Relaxed structures: Zr2TaNb5O12

In Zr2TaNb5O12, every O atom was replaced by S or Se. Each began in the structure of Zr2TaNb5O12, and the atoms and the lattice relaxed within its symmetry.

Zr2TaNb5O12 (P1), relaxed in HSE06:
20
Lattice="4.0838 2.3482 4.8427 -4.0773 2.3543 4.8343 0.0086 -4.6979 4.8362" pbc="T T T"
Zr 0.007 -0.006 3.241
O 0.664 -1.429 4.756
O -1.564 0.174 4.762
O 0.91 1.296 4.764
Nb -0.929 -1.323 6.136
Nb 1.622 -0.152 6.139
Ta -0.668 1.475 6.134
O -0.276 -2.912 7.212
O 2.68 1.209 7.218
O -2.37 1.715 7.194
O 2.39 -1.706 7.304
O -2.663 -1.203 7.302
O 0.283 2.914 7.286
Nb 0.688 -1.472 8.38
Nb -1.606 0.148 8.383
Nb 0.946 1.321 8.381
O -0.907 -1.307 9.76
O 1.581 -0.145 9.754
O -0.65 1.432 9.755
Zr 0.014 0.017 11.268

Zr2TaNb5S12 (P1), relaxed in PBEsol:
20
Lattice="4.5639 2.6324 5.67 -4.5625 2.6334 5.668 0.0016 -5.2646 5.6683" pbc="T T T"
Zr 0.005 -0.006 4.199
S 0.734 -1.936 5.675
S -2.034 0.346 5.677
S 1.302 1.607 5.68
Nb -1.135 -1.332 7.267
Nb 1.721 -0.318 7.27
Ta -0.578 1.636 7.279
S -0.667 -3.327 8.474
S 2.55 -2.242 8.532
S -3.216 -1.085 8.535
S 3.217 1.086 8.475
S -2.545 2.247 8.464
S 0.662 3.328 8.527
Nb 0.588 -1.65 9.739
Nb -1.721 0.316 9.739
Nb 1.133 1.331 9.736
S -1.303 -1.61 11.337
S 2.044 -0.33 11.329
S -0.732 1.939 11.329
Zr 0.005 0.011 12.8

Zr2TaNb5S12 (P1), relaxed in r2SCAN:
20
Lattice="4.6631 2.6871 5.7288 -4.6586 2.6883 5.7242 0.0033 -5.3756 5.7265" pbc="T T T"
Zr 0.008 -0.006 4.184
S 0.745 -1.908 5.721
S -2.009 0.33 5.726
S 1.273 1.6 5.73
Nb -1.127 -1.341 7.361
Nb 1.729 -0.31 7.365
Ta -0.587 1.634 7.372
S -0.602 -3.376 8.543
S 3.229 1.165 8.546
S -2.611 2.216 8.532
S 2.625 -2.212 8.638
S -3.224 -1.164 8.637
S 0.6 3.371 8.625
Nb 0.601 -1.653 9.82
Nb -1.724 0.305 9.817
Nb 1.129 1.339 9.814
S -1.273 -1.605 11.464
S 2.028 -0.309 11.456
S -0.738 1.911 11.455
Zr 0.007 0.011 12.986

Zr2TaNb5Se12 (P1), relaxed in PBEsol:
20
Lattice="4.7486 2.7409 5.8858 -4.7469 2.7406 5.8842 0.0006 -5.4808 5.8842" pbc="T T T"
Zr 0.006 -0.005 4.455
Se 0.77 -2.072 5.903
Se -2.169 0.383 5.904
Se 1.4 1.707 5.907
Nb -1.146 -1.326 7.592
Nb 1.722 -0.33 7.594
Ta -0.564 1.629 7.613
Se -0.72 -3.482 8.801
Se 3.377 1.117 8.803
Se -2.651 2.371 8.79
Se 0.712 3.484 8.849
Se 2.656 -2.363 8.854
Se -3.376 -1.121 8.858
Nb 0.576 -1.657 10.063
Nb -1.722 0.329 10.061
Nb 1.141 1.326 10.055
Se 2.178 -0.364 11.748
Se -0.769 2.075 11.749
Se -1.402 -1.705 11.756
Zr 0.003 0.013 13.19

Zr2TaNb5Se12 (P1), relaxed in r2SCAN:
20
Lattice="4.8611 2.8015 5.9669 -4.8537 2.8025 5.96 0.0046 -5.6079 5.9648" pbc="T T T"
Zr 0.011 -0.005 4.437
Se 0.775 -2.034 5.975
Se -2.127 0.367 5.982
Se 1.367 1.688 5.984
Nb -1.135 -1.341 7.715
Nb 1.734 -0.321 7.719
Ta -0.573 1.625 7.737
Se -0.646 -3.536 8.901
Se 3.391 1.201 8.905
Se -2.72 2.334 8.886
Se 2.739 -2.331 8.995
Se -3.381 -1.208 8.993
Se 0.646 3.527 8.981
Nb 0.594 -1.663 10.178
Nb -1.725 0.314 10.174
Nb 1.139 1.335 10.169
Se -1.366 -1.687 11.918
Se 2.151 -0.347 11.912
Se -0.764 2.035 11.914
Zr 0.008 0.01 13.442
